Relaxed structures from a DFT study of WF6 adsorbed on Co(0001), with a full layer of H in fcc hollows

They can include metastable forms and reference structures, such as a clean host or a free molecule. Learned potentials proposed many of the starting structures, and made any amorphous part.

A slab (Co64F6H16W, net moment 115.6 μB), relaxed in r2SCAN+rVV10 with the first 32 atoms held:
87
Lattice="9.8533 0 0 -4.9267 8.5332 0 0 0 28" pbc="T T F"
Co 0 1.422 5
Co 2.463 1.422 5
Co 4.927 1.422 5
Co 7.39 1.422 5
Co -1.232 3.555 5
Co 1.232 3.555 5
Co 3.695 3.555 5
Co 6.158 3.555 5
Co -2.463 5.689 5
Co 0 5.689 5
Co 2.463 5.689 5
Co 4.927 5.689 5
Co -3.695 7.822 5
Co -1.232 7.822 5
Co 1.232 7.822 5
Co 3.695 7.822 5
Co 1.232 0.711 7.001
Co 3.695 0.711 7.001
Co 6.158 0.711 7.001
Co 8.622 0.711 7.001
Co 0 2.844 7.001
Co 2.463 2.844 7.001
Co 4.927 2.844 7.001
Co 7.39 2.844 7.001
Co -1.232 4.978 7.001
Co 1.232 4.978 7.001
Co 3.695 4.978 7.001
Co 6.158 4.978 7.001
Co -2.463 7.111 7.001
Co 0 7.111 7.001
Co 2.463 7.111 7.001
Co 4.927 7.111 7.001
Co -0.024 1.437 9.054
Co 2.439 1.437 9.052
Co 4.903 1.436 9.052
Co 7.367 1.437 9.052
Co -1.255 3.57 9.054
Co 1.207 3.57 9.055
Co 3.67 3.57 9.052
Co 6.135 3.57 9.052
Co -2.486 5.703 9.054
Co -0.024 5.702 9.054
Co 2.439 5.702 9.054
Co 4.903 5.703 9.053
Co -3.719 7.836 9.053
Co -1.256 7.836 9.052
Co 1.208 7.836 9.052
Co 3.671 7.836 9.053
Co 1.205 0.727 11.035
Co 3.671 0.725 11.027
Co 6.135 0.725 11.028
Co 8.601 0.727 11.034
Co -0.024 2.856 11.037
Co 2.436 2.861 11.037
Co 4.903 2.859 11.027
Co 7.369 2.86 11.037
Co -1.258 4.993 11.039
Co 1.21 4.993 11.038
Co 3.668 4.994 11.035
Co 6.138 4.993 11.034
Co -2.486 7.122 11.034
Co -0.024 7.122 11.037
Co 2.44 7.122 11.034
Co 4.903 7.125 11.039
H 2.435 0.008 11.945
H 4.906 0.006 11.945
H 7.376 0.008 11.946
H 3.669 2.149 11.945
H 6.143 2.149 11.946
H 4.906 4.288 11.945
H 9.833 0.012 11.963
H 1.215 2.144 11.966
H 8.597 2.145 11.964
H -0.021 4.279 11.958
H 2.446 4.276 11.967
H 7.367 4.276 11.966
H -1.251 6.416 11.967
H 1.21 6.417 11.965
H 3.675 6.412 11.963
H 6.138 6.413 11.962
F 3.61 0.675 14.332
F 6.214 0.69 14.329
F 4.899 2.937 14.342
W 4.91 1.428 15.416
F 3.598 2.171 16.474
F 6.215 2.186 16.471
F -0.007 8.445 16.46

A slab (Co64F6H16W, net moment 115.6 μB), relaxed in r2SCAN+rVV10 with the first 32 atoms held:
87
Lattice="9.8533 0 0 -4.9267 8.5332 0 0 0 28" pbc="T T F"
Co 0 1.422 5
Co 2.463 1.422 5
Co 4.927 1.422 5
Co 7.39 1.422 5
Co -1.232 3.555 5
Co 1.232 3.555 5
Co 3.695 3.555 5
Co 6.158 3.555 5
Co -2.463 5.689 5
Co 0 5.689 5
Co 2.463 5.689 5
Co 4.927 5.689 5
Co -3.695 7.822 5
Co -1.232 7.822 5
Co 1.232 7.822 5
Co 3.695 7.822 5
Co 1.232 0.711 7.001
Co 3.695 0.711 7.001
Co 6.158 0.711 7.001
Co 8.622 0.711 7.001
Co 0 2.844 7.001
Co 2.463 2.844 7.001
Co 4.927 2.844 7.001
Co 7.39 2.844 7.001
Co -1.232 4.978 7.001
Co 1.232 4.978 7.001
Co 3.695 4.978 7.001
Co 6.158 4.978 7.001
Co -2.463 7.111 7.001
Co 0 7.111 7.001
Co 2.463 7.111 7.001
Co 4.927 7.111 7.001
Co -0.023 1.437 9.052
Co 2.441 1.437 9.053
Co 4.904 1.437 9.054
Co 7.366 1.436 9.053
Co -1.255 3.569 9.053
Co 1.208 3.569 9.053
Co 3.672 3.569 9.054
Co 6.134 3.569 9.054
Co -2.487 5.702 9.053
Co -0.023 5.703 9.055
Co 2.44 5.702 9.054
Co 4.903 5.702 9.053
Co -3.718 7.835 9.052
Co -1.254 7.836 9.053
Co 1.208 7.836 9.054
Co 3.671 7.836 9.052
Co 1.213 0.727 11.027
Co 3.674 0.725 11.035
Co 6.135 0.725 11.036
Co 8.595 0.727 11.028
Co -0.023 2.86 11.035
Co 2.442 2.859 11.035
Co 4.903 2.858 11.04
Co 7.366 2.859 11.035
Co -1.254 4.991 11.037
Co 1.209 4.991 11.038
Co 3.672 4.99 11.036
Co 6.136 4.99 11.036
Co -2.484 7.123 11.035
Co -0.023 7.124 11.037
Co 2.44 7.124 11.036
Co 4.904 7.12 11.028
H 9.834 0.012 11.93
H 2.449 0.006 11.952
H 4.907 0.012 11.962
H 7.367 0.008 11.956
H 3.672 2.143 11.964
H 6.141 2.144 11.964
H 1.21 2.151 11.952
H 8.603 2.151 11.953
H -0.019 4.277 11.964
H 2.444 4.278 11.962
H 4.907 4.282 11.964
H 7.37 4.278 11.961
H -1.252 6.412 11.963
H 1.213 6.412 11.963
H 3.67 6.411 11.954
H 6.146 6.41 11.953
F 1.336 0.767 14.347
F 8.585 0.789 14.363
F 4.94 7.056 14.36
W 0.034 0.029 15.438
F 0.055 1.542 16.486
F -3.583 7.797 16.482
F 3.654 7.821 16.502

A slab (Co64F6H16W, net moment 115.6 μB), relaxed in r2SCAN+rVV10 with the first 32 atoms held:
87
Lattice="9.8533 0 0 -4.9267 8.5332 0 0 0 28" pbc="T T F"
Co 0 1.422 5
Co 2.463 1.422 5
Co 4.927 1.422 5
Co 7.39 1.422 5
Co -1.232 3.555 5
Co 1.232 3.555 5
Co 3.695 3.555 5
Co 6.158 3.555 5
Co -2.463 5.689 5
Co 0 5.689 5
Co 2.463 5.689 5
Co 4.927 5.689 5
Co -3.695 7.822 5
Co -1.232 7.822 5
Co 1.232 7.822 5
Co 3.695 7.822 5
Co 1.232 0.711 7.001
Co 3.695 0.711 7.001
Co 6.158 0.711 7.001
Co 8.622 0.711 7.001
Co 0 2.844 7.001
Co 2.463 2.844 7.001
Co 4.927 2.844 7.001
Co 7.39 2.844 7.001
Co -1.232 4.978 7.001
Co 1.232 4.978 7.001
Co 3.695 4.978 7.001
Co 6.158 4.978 7.001
Co -2.463 7.111 7.001
Co 0 7.111 7.001
Co 2.463 7.111 7.001
Co 4.927 7.111 7.001
Co -0.024 1.436 9.051
Co 2.44 1.436 9.051
Co 4.902 1.436 9.053
Co 7.364 1.437 9.054
Co -1.257 3.57 9.053
Co 1.207 3.57 9.051
Co 3.672 3.57 9.053
Co 6.135 3.57 9.054
Co -2.489 5.704 9.054
Co -0.024 5.703 9.053
Co 2.44 5.704 9.054
Co 4.902 5.702 9.054
Co -3.719 7.835 9.053
Co -1.256 7.835 9.054
Co 1.207 7.836 9.055
Co 3.671 7.836 9.053
Co 1.212 0.721 11.027
Co 3.67 0.721 11.034
Co 6.134 0.724 11.038
Co 8.594 0.729 11.034
Co -0.029 2.857 11.027
Co 2.44 2.864 11.028
Co 4.907 2.86 11.03
Co 7.368 2.858 11.04
Co -1.259 4.994 11.031
Co 1.214 4.992 11.035
Co 3.668 4.99 11.04
Co 6.135 4.993 11.038
Co -2.488 7.127 11.041
Co -0.024 7.124 11.037
Co 2.44 7.126 11.038
Co 4.903 7.12 11.031
H 9.826 0.009 11.937
H 1.21 2.145 11.934
H 3.679 2.142 11.938
H -0.021 4.285 11.938
H 2.445 0.013 11.967
H 4.905 0.013 11.962
H 7.371 0.012 11.964
H 6.138 2.146 11.961
H 8.602 2.144 11.967
H 2.441 4.278 11.97
H 4.904 4.279 11.96
H 7.37 4.276 11.963
H -1.253 6.411 11.961
H 1.211 6.411 11.961
H 3.674 6.411 11.961
H 6.139 6.415 11.965
F 0.707 0.718 14.381
F 2.706 2.389 14.38
F 0.258 3.283 14.383
W 1.225 2.13 15.462
F 2.192 0.968 16.514
F -0.262 1.874 16.517
F 1.75 3.547 16.514

A slab (Co64F6H16W, net moment 115.6 μB), relaxed in r2SCAN+rVV10 with the first 32 atoms held:
87
Lattice="9.8533 0 0 -4.9267 8.5332 0 0 0 28" pbc="T T F"
Co 0 1.422 5
Co 2.463 1.422 5
Co 4.927 1.422 5
Co 7.39 1.422 5
Co -1.232 3.555 5
Co 1.232 3.555 5
Co 3.695 3.555 5
Co 6.158 3.555 5
Co -2.463 5.689 5
Co 0 5.689 5
Co 2.463 5.689 5
Co 4.927 5.689 5
Co -3.695 7.822 5
Co -1.232 7.822 5
Co 1.232 7.822 5
Co 3.695 7.822 5
Co 1.232 0.711 7.001
Co 3.695 0.711 7.001
Co 6.158 0.711 7.001
Co 8.622 0.711 7.001
Co 0 2.844 7.001
Co 2.463 2.844 7.001
Co 4.927 2.844 7.001
Co 7.39 2.844 7.001
Co -1.232 4.978 7.001
Co 1.232 4.978 7.001
Co 3.695 4.978 7.001
Co 6.158 4.978 7.001
Co -2.463 7.111 7.001
Co 0 7.111 7.001
Co 2.463 7.111 7.001
Co 4.927 7.111 7.001
Co -0.024 1.437 9.055
Co 2.438 1.436 9.054
Co 4.902 1.437 9.053
Co 7.366 1.436 9.053
Co -1.256 3.568 9.054
Co 1.207 3.568 9.054
Co 3.671 3.569 9.055
Co 6.134 3.569 9.055
Co -2.488 5.702 9.054
Co -0.024 5.7 9.051
Co 2.439 5.701 9.054
Co 4.902 5.702 9.055
Co -3.72 7.836 9.053
Co -1.257 7.836 9.05
Co 1.208 7.836 9.05
Co 3.671 7.836 9.053
Co 1.206 0.725 11.036
Co 3.669 0.725 11.029
Co 6.136 0.728 11.028
Co 8.601 0.725 11.033
Co -0.024 2.858 11.04
Co 2.439 2.857 11.038
Co 4.904 2.856 11.04
Co 7.364 2.856 11.04
Co -1.256 4.988 11.031
Co 1.207 4.991 11.037
Co 3.671 4.99 11.037
Co 6.135 4.992 11.038
Co -2.49 7.124 11.032
Co -0.021 7.12 11.024
Co 2.439 7.12 11.033
Co 4.903 7.124 11.039
H 4.909 0.004 11.934
H 7.375 0.009 11.941
H -1.257 6.414 11.943
H 2.438 0.007 11.951
H 9.832 0.011 11.964
H 1.213 2.143 11.965
H 3.674 2.148 11.96
H 6.136 2.144 11.968
H 8.599 2.144 11.963
H -0.02 4.28 11.962
H 2.442 4.277 11.961
H 4.906 4.277 11.962
H 7.37 4.277 11.962
H 1.212 6.412 11.959
H 3.674 6.412 11.962
H 6.139 6.412 11.965
F 3.742 0.336 14.384
F -0.233 6.443 14.388
F 1.39 8.477 14.385
W -0.01 7.931 15.466
F 5.146 0.892 16.517
F 1.167 6.988 16.522
F -1.418 7.383 16.518

A slab (Co64F6H16W, net moment 98.7 μB), relaxed in rev-vdW-DF2 with the first 32 atoms held:
87
Lattice="9.8918 0 0 -4.9459 8.5665 0 0 0 28.1092" pbc="T T F"
Co 0 1.428 5.019
Co 2.473 1.428 5.019
Co 4.946 1.428 5.019
Co 7.419 1.428 5.019
Co -1.237 3.569 5.019
Co 1.237 3.569 5.019
Co 3.709 3.569 5.019
Co 6.182 3.569 5.019
Co -2.473 5.711 5.019
Co 0 5.711 5.019
Co 2.473 5.711 5.019
Co 4.946 5.711 5.019
Co -3.709 7.853 5.019
Co -1.237 7.853 5.019
Co 1.237 7.853 5.019
Co 3.709 7.853 5.019
Co 1.237 0.714 7.028
Co 3.709 0.714 7.028
Co 6.182 0.714 7.028
Co 8.656 0.714 7.028
Co 0 2.855 7.028
Co 2.473 2.855 7.028
Co 4.946 2.855 7.028
Co 7.419 2.855 7.028
Co -1.237 4.997 7.028
Co 1.237 4.997 7.028
Co 3.709 4.997 7.028
Co 6.182 4.997 7.028
Co -2.473 7.139 7.028
Co 0 7.139 7.028
Co 2.473 7.139 7.028
Co 4.946 7.139 7.028
Co -0.002 1.429 9.048
Co 2.471 1.429 9.048
Co 4.944 1.428 9.047
Co 7.418 1.429 9.047
Co -1.237 3.57 9.048
Co 1.235 3.57 9.048
Co 3.707 3.571 9.047
Co 6.182 3.571 9.047
Co -2.474 5.712 9.048
Co -0.001 5.711 9.049
Co 2.471 5.712 9.048
Co 4.944 5.712 9.049
Co -3.711 7.853 9.049
Co -1.238 7.853 9.048
Co 1.235 7.853 9.047
Co 3.708 7.853 9.048
Co 1.234 0.715 11.029
Co 3.707 0.715 11.026
Co 6.181 0.715 11.025
Co 8.654 0.715 11.029
Co -0.002 2.856 11.031
Co 2.47 2.857 11.029
Co 4.944 2.857 11.025
Co 7.417 2.857 11.029
Co -1.239 4.999 11.031
Co 1.235 4.999 11.031
Co 3.707 4.999 11.029
Co 6.181 4.999 11.029
Co -2.475 7.139 11.029
Co -0.002 7.139 11.029
Co 2.471 7.139 11.029
Co 4.944 7.14 11.031
H 2.464 0.001 11.947
H 4.941 0 11.945
H 7.417 0.001 11.947
H 3.701 2.146 11.944
H 6.18 2.146 11.944
H 4.941 4.29 11.947
H 9.886 0.003 11.953
H 1.233 2.144 11.954
H 8.648 2.144 11.954
H -0.005 4.286 11.953
H 2.469 4.285 11.954
H 7.412 4.285 11.954
H -1.241 6.43 11.954
H 1.231 6.43 11.954
H 3.704 6.428 11.953
H 6.177 6.428 11.953
F 3.642 0.687 14.445
F 6.264 0.686 14.447
F 4.954 2.958 14.439
W 4.953 1.447 15.534
F 3.634 2.211 16.591
F 6.271 2.211 16.592
F 0.006 8.494 16.598

A slab (Co64F6H16W, net moment 100.6 μB), relaxed in vdW-DF2 with the first 32 atoms held:
87
Lattice="10.2031 0 0 -5.1016 8.8362 0 0 0 28.994" pbc="T T F"
Co 0 1.472 5.178
Co 2.55 1.472 5.178
Co 5.102 1.472 5.178
Co 7.652 1.472 5.178
Co -1.276 3.681 5.178
Co 1.276 3.681 5.178
Co 3.826 3.681 5.178
Co 6.377 3.681 5.178
Co -2.55 5.891 5.178
Co 0 5.891 5.178
Co 2.55 5.891 5.178
Co 5.102 5.891 5.178
Co -3.826 8.1 5.178
Co -1.276 8.1 5.178
Co 1.276 8.1 5.178
Co 3.826 8.1 5.178
Co 1.276 0.736 7.25
Co 3.826 0.736 7.25
Co 6.377 0.736 7.25
Co 8.928 0.736 7.25
Co 0 2.945 7.25
Co 2.55 2.945 7.25
Co 5.102 2.945 7.25
Co 7.652 2.945 7.25
Co -1.276 5.155 7.25
Co 1.276 5.155 7.25
Co 3.826 5.155 7.25
Co 6.377 5.155 7.25
Co -2.55 7.363 7.25
Co 0 7.363 7.25
Co 2.55 7.363 7.25
Co 5.102 7.363 7.25
Co -0.003 1.475 9.333
Co 2.547 1.474 9.332
Co 5.099 1.474 9.331
Co 7.65 1.474 9.332
Co -1.278 3.683 9.333
Co 1.272 3.684 9.334
Co 3.822 3.684 9.332
Co 6.375 3.684 9.332
Co -2.553 5.892 9.333
Co -0.003 5.891 9.334
Co 2.547 5.892 9.333
Co 5.099 5.892 9.334
Co -3.829 8.101 9.334
Co -1.278 8.1 9.332
Co 1.273 8.1 9.332
Co 3.823 8.101 9.334
Co 1.27 0.739 11.379
Co 3.82 0.738 11.373
Co 6.374 0.738 11.373
Co 8.924 0.739 11.379
Co -0.005 2.947 11.382
Co 2.545 2.949 11.379
Co 5.097 2.949 11.373
Co 7.649 2.949 11.379
Co -1.281 5.157 11.382
Co 1.272 5.157 11.382
Co 3.821 5.157 11.379
Co 6.373 5.157 11.379
Co -2.555 7.364 11.379
Co -0.005 7.364 11.379
Co 2.546 7.364 11.379
Co 5.097 7.366 11.381
H 2.538 0.002 12.263
H 5.093 0.001 12.257
H 7.648 0.002 12.263
H 10.195 0.005 12.272
H 1.269 2.213 12.273
H 3.814 2.215 12.257
H 6.372 2.215 12.257
H 8.917 2.213 12.273
H -0.009 4.423 12.271
H 2.544 4.421 12.273
H 5.093 4.428 12.263
H 7.642 4.421 12.273
H -1.283 6.634 12.273
H 1.266 6.634 12.273
H 3.818 6.631 12.272
H 6.369 6.631 12.272
F 3.765 0.705 14.775
F 6.429 0.715 14.775
F 5.088 3.017 14.769
W 5.094 1.482 15.888
F 3.748 2.254 16.958
F 6.432 2.264 16.959
F -0.002 8.771 16.965
